Relaxed structures from a DFT study of one Co atom on free-standing pristine monolayer h-BN, at 2% biaxial tension

They can include metastable forms and reference structures, such as a clean host or a free molecule. Learned potentials proposed many of the starting structures, and made any amorphous part.

A slab (B36CoN36, net moment 1 μB), relaxed in r2SCAN+rVV10:
73
Lattice="15.2964 0 0 -7.6482 13.247 0 0 0 14" pbc="T T F"
N 1.285 0.753 6.093
N 3.834 0.752 6.123
N 6.382 0.752 6.127
N 8.93 0.752 6.127
N 11.478 0.752 6.124
N 14.026 0.753 6.094
B 0.008 1.506 6.118
B 2.569 1.494 6.121
B 5.109 1.488 6.128
B 7.656 1.488 6.129
B 10.202 1.488 6.128
B 12.743 1.494 6.121
N 0.007 2.971 6.11
N 2.558 2.961 6.124
N 5.107 2.96 6.128
N 7.656 2.959 6.129
N 10.204 2.96 6.128
N 12.753 2.961 6.124
B -1.268 3.701 6.121
B 1.283 3.701 6.121
B 3.834 3.697 6.128
B 6.382 3.696 6.13
B 8.93 3.696 6.13
B 11.477 3.697 6.128
N -1.268 5.17 6.123
N 1.283 5.17 6.123
N 3.832 5.168 6.127
N 6.381 5.167 6.129
N 8.93 5.167 6.129
N 11.479 5.168 6.127
B -2.543 5.904 6.127
B 0.008 5.905 6.124
B 2.558 5.904 6.127
B 5.107 5.903 6.129
B 7.656 5.902 6.13
B 10.205 5.903 6.129
N -2.542 7.375 6.126
N 0.008 7.375 6.125
N 2.557 7.375 6.126
N 5.106 7.374 6.127
N 7.656 7.374 6.129
N 10.205 7.374 6.127
B -3.816 8.109 6.127
B -1.267 8.111 6.126
B 1.282 8.111 6.126
B 3.831 8.109 6.127
B 6.38 8.108 6.128
B 8.931 8.108 6.128
N -3.815 9.58 6.123
N -1.267 9.582 6.125
N 1.282 9.582 6.125
N 3.83 9.58 6.123
N 6.38 9.581 6.124
N 8.931 9.581 6.124
B -5.087 10.315 6.12
B -2.54 10.318 6.124
B 0.008 10.318 6.126
B 2.555 10.318 6.124
B 5.102 10.315 6.12
B 7.656 10.305 6.121
N -5.081 11.785 6.109
N -2.539 11.79 6.123
N 0.008 11.791 6.126
N 2.554 11.79 6.123
N 5.096 11.785 6.109
N 7.656 11.787 6.093
B -6.35 12.517 6.117
B -3.811 12.525 6.12
B -1.266 12.527 6.126
B 1.281 12.527 6.126
B 3.826 12.525 6.12
B 6.365 12.517 6.118
Co 0.001 0.003 7.907
